Relaxed structures: amorphous Sn76Zn24 oxide

A learned potential made each cell by melting and quenching, and DFT then relaxed it at 0 K.

A cell of the glass, with its volume free (O65Sn28Zn9), relaxed in r2SCAN+rVV10:
102
Lattice="10.8086 0 0 0 10.8086 0 0 0 10.8086" pbc="T T T"
O 2.155 3.121 0.058
O 8.303 1.053 0.266
O 7.334 7.131 0.319
O 0.637 9.05 0.402
O 3.39 8.606 0.46
O 3.834 0.636 0.6
Sn 2.172 10.36 0.731
Sn 5.346 7.897 0.774
O 6.63 9.574 0.866
O 7.514 4.611 1.05
Zn 10.124 1.031 1.102
O 9.891 3.16 1.208
Zn 8.382 8.595 1.18
O 5.679 2.468 1.345
Sn 7.684 2.658 1.252
Sn 0.919 7.271 1.276
Sn 9.417 5.171 1.352
O 0.575 5.302 1.733
Sn 1.295 3.39 1.884
O 5.103 6.255 1.914
Zn 5.016 0.148 2.075
O 1.146 1.399 2.141
O 9.892 7.689 2.156
O 3.147 3.935 2.472
O 4.743 8.928 2.599
O 9.589 0.098 2.738
O 2.286 7.1 2.732
Zn 6.829 5.712 2.791
O 1.921 9.937 2.765
Zn 4.861 2.964 3.113
O 6.576 10.754 3.148
O 7.402 7.692 3.162
O 8.047 2.587 3.252
O 8.858 5.284 3.294
Sn 3.732 5.637 3.293
O 4.126 1.288 3.405
Sn 0.525 0.424 3.834
O 0.553 3.452 3.824
Sn 3.002 8.653 3.837
O 5.516 4.592 3.908
Sn 9.234 8.175 4.013
Sn 6.15 9.024 4.132
Sn 8.083 0.727 4.15
Sn 9.396 3.737 4.501
O 4.266 7.147 4.53
O 0.048 9.43 4.641
O 8.142 9.639 4.864
O 9.785 1.498 5.031
O 4.199 9.8 4.96
O 2.577 5.21 5.074
O 1.812 1.209 5.221
Sn 3.961 0.939 5.325
O 6.71 1.407 5.487
O 9.904 7.046 5.455
Sn 1.711 3.402 5.597
O 2.033 8.046 5.624
O 3.762 2.883 5.731
Zn 6.039 4.291 5.744
O 8.018 4.323 5.877
O 6.263 8.134 5.854
O 10.555 3.902 6.199
Sn 3.391 6.668 6.334
Sn 0.212 8.356 6.421
Zn 9.819 0.942 6.917
O 4.927 5.554 6.971
O 4.87 0.337 7.089
O 10.008 9.808 7.35
Sn 6.649 1.559 7.485
O 5.907 3.379 7.475
Sn 5.891 9.011 7.524
O 1.983 3.61 7.6
O 3.97 8.24 7.567
Zn 3.936 3.428 7.713
Sn 9.046 4.181 7.659
O 8.584 2.209 7.83
O 2.398 6.202 8.038
O 9.717 6.172 7.956
O 7.38 10.485 7.972
O 0.534 0.973 8.07
O 6.848 7.351 8.284
O 0.674 8.007 8.429
Zn 3.856 10.799 8.739
Sn 5.779 5.5 8.796
O 3.294 1.811 8.949
Sn 0.643 5.847 8.973
Sn 1.298 2.425 9.144
O 7.713 5.001 9.066
O 10.655 3.962 9.155
Sn 0.131 9.914 9.191
Sn 3.021 7.84 9.349
O 2.286 9.82 9.304
Sn 8.441 7.066 9.409
O 5.329 9.594 9.392
O 6.041 1.497 9.569
O 4.547 4.174 9.643
O 4.74 6.855 9.909
O 8.938 9.16 9.956
Sn 7.09 10.574 10.008
O 0.633 0.665 10.534
O 1.846 6.526 10.459
Sn 4.378 2.439 10.565
O 9.985 6.385 10.606

A cell of the glass, with its volume free (O65Sn28Zn9), relaxed in r2SCAN+rVV10:
102
Lattice="10.8592 0 0 0 10.8592 0 0 0 10.8592" pbc="T T T"
O 0.913 8.091 0.099
O 9.535 0.071 0.203
O 3.784 2.735 0.174
O 5.207 10.804 0.207
O 7.565 4.259 0.273
Zn 8.377 9.31 0.379
Sn 8.798 1.886 0.508
O 9.45 5.997 0.467
O 1.193 3.726 1.141
Zn 3.338 10.338 1.126
Sn 3.005 4.466 1.265
O 3.343 8.428 1.267
O 5.019 4.684 1.402
Zn 5.788 7.496 1.352
Sn 0.009 7.018 1.613
O 6.095 2.29 1.745
O 1.3 10.645 1.685
O 9.495 8.585 1.795
O 6.9 9.244 1.78
O 9.489 3.059 2.047
O 2.076 6.125 1.998
Sn 6.08 0.261 2.056
Sn 8.416 4.976 2.057
O 8.066 0.72 2.321
O 4.165 0.529 2.483
O 7.063 6.388 2.452
Zn 0.382 4.008 2.902
O 10.132 5.627 2.925
O 4.881 7.532 3.061
O 3.274 3.586 3.162
Sn 5.457 3.552 3.194
Sn 2.901 7.639 3.159
O 0.867 7.984 3.189
Sn 8.301 9.397 3.343
O 7.44 3.867 3.492
Sn 0.768 9.955 3.466
Zn 8.51 2.191 3.602
O 2.764 9.636 3.814
O 1.33 0.994 4.032
O 9.861 10.2 4.248
Sn 3.375 0.747 4.273
Sn 6.164 6.69 4.34
O 6.65 10.318 4.262
O 5.062 2.009 4.469
O 5.029 5.001 4.484
O 7.933 7.839 4.543
O 2.841 6.395 4.822
O 0.977 3.947 4.914
Sn 3.07 4.353 5.084
O 9.496 2.044 5.229
O 4.953 8.042 5.621
Sn 0.699 1.958 5.671
O 2.802 2.27 5.726
O 9.986 5.908 5.943
O 1.846 8.608 5.932
O 4.217 0.076 5.978
O 7.003 6.006 6.042
Sn 5.875 9.766 6.108
O 6.727 2.932 6.262
Sn 8.587 7.187 6.411
Sn 4.985 1.948 6.569
Sn 3.265 7.394 6.602
O 4.352 3.931 6.785
O 9.877 8.628 6.932
O 0.931 0.426 7.017
Sn 8.477 2.378 6.959
Sn 0.302 4.905 7.06
O 2.246 5.444 7.079
O 7.281 8.634 7.088
O 6.536 0.535 7.229
O 10.762 2.948 7.278
Zn 6.414 4.653 7.252
Sn 0.853 9.28 7.437
O 8.278 4.125 7.916
O 4.615 6.504 7.876
O 8.98 0.869 8.073
Zn 8.775 9.804 8.104
O 5.071 9.386 8.195
O 2.333 8.045 8.422
Zn 10.752 1.308 8.569
O 4.518 1.448 8.572
Sn 3.621 4.751 8.55
O 7.873 6.618 8.702
Sn 6.185 7.761 8.737
O 2.244 3.29 8.85
O 10.798 5.301 8.977
O 10.683 9.798 9.031
O 5.493 4.255 9.13
Sn 6.004 0.089 9.236
Sn 8.863 5.009 9.625
O 7.421 9.418 9.587
Sn 2.865 1.529 9.705
O 9.684 3.081 10.032
Zn 0.685 3.703 10.144
O 2.62 10.354 10.103
O 0.92 1.403 10.162
O 7.057 1.722 10.164
O 2.922 5.638 10.272
Sn 2.926 7.695 10.332
O 5.108 7.509 10.409
Sn 5.789 3.284 10.841
Sn 0.59 10.23 10.788

A cell of the glass, with its volume free (O65Sn28Zn9), relaxed in r2SCAN+rVV10:
102
Lattice="10.805 0 0 0 10.805 0 0 0 10.805" pbc="T T T"
O 10.325 2.327 0.063
O 2.767 6.87 0.098
O 5.099 1.11 0.273
O 3.586 3.99 0.303
O 6.219 4.049 0.463
O 5.723 6.766 0.495
O 3.208 9.753 0.494
O 0.232 6.076 0.644
Zn 1.977 4.99 0.669
O 8.838 7.981 1.313
Sn 0.876 1.749 1.359
Sn 4.813 5.069 1.498
O 0.09 10.699 1.531
Sn 7.804 4.447 1.627
Sn 6.899 8.568 1.58
O 7.386 10.697 1.625
Sn 3.013 8.107 1.712
Sn 4.065 0.22 1.843
O 1.006 3.742 1.796
O 1.015 8.154 2.087
Sn 10.31 6.825 2.317
O 4.996 9.11 2.322
O 2.494 1.372 2.525
O 7.384 2.75 2.58
O 3.588 6.323 2.603
O 9.29 5.135 2.716
O 6.5 5.543 2.757
O 10.21 2.038 2.915
Sn 8.449 1.058 2.95
O 4.489 3.749 3.175
Sn 0.444 9.752 3.216
O 2.686 9.659 3.303
O 4.896 1.105 3.478
Sn 0.027 3.913 3.602
O 7.066 8.161 3.64
O 9.22 10.283 3.797
O 0.693 5.856 3.859
O 10.099 7.972 3.984
Sn 3.211 2.221 4.209
Sn 6.049 2.861 4.161
Zn 2.662 5.529 4.184
Zn 5.317 9.102 4.318
O 1.875 3.64 4.402
Sn 6.541 6.295 4.623
O 7.404 1.491 4.742
O 9.304 3.645 4.842
Sn 8.58 8.801 5.036
O 0.61 10.062 5.155
O 4.98 7.256 5.285
O 6.198 4.524 5.434
O 2.291 7.746 5.435
Zn 0.378 7.141 5.547
O 2.438 1.053 5.598
Sn 2.561 9.842 5.567
O 4.695 2.527 5.707
O 8.081 6.868 5.707
O 4.504 9.796 5.853
O 7.185 9.899 5.923
O 3.144 5.207 6.139
Sn 7.446 0.967 6.709
Sn 9.501 3.585 6.742
O 9.839 8.464 6.663
O 0.669 3.13 6.874
O 10.269 5.589 6.931
Sn 3.626 7.187 6.891
Sn 4.785 4.062 7.041
Zn 0.013 10.146 7.147
O 9.374 0.94 7.201
O 7.52 2.968 7.151
Zn 2.045 1.705 7.371
Zn 5.721 9.497 7.404
O 1.977 9.585 7.524
Sn 1.57 4.753 7.557
Sn 8.781 6.957 7.719
O 1.879 6.748 7.908
O 4.8 5.859 8.007
O 3.056 3.404 8.093
O 7.182 8.143 8.132
O 6.382 0.313 8.275
O 4.437 8.345 8.389
O 7.366 5.63 8.52
O 0.671 0.695 8.605
O 3.548 0.83 8.571
O 9.46 3.424 8.721
O 5.493 3.213 8.773
Sn 9.683 1.382 9.253
Sn 7.374 3.792 9.336
Sn 5.885 7.157 9.295
O 9.876 7.317 9.325
O 1.139 4.903 9.505
Sn 2.233 10.396 9.471
Sn 1.046 7.038 9.763
O 8.831 10.456 9.846
Sn 3.908 2.396 9.851
O 7.784 1.975 10.074
O 0.888 9.019 10.067
Sn 6.861 0.219 10.294
Zn 10.396 4.26 10.449
O 6.356 9.093 10.528
Zn 9.722 8.944 10.554
O 2.275 1.415 10.712
O 8.598 4.788 10.714
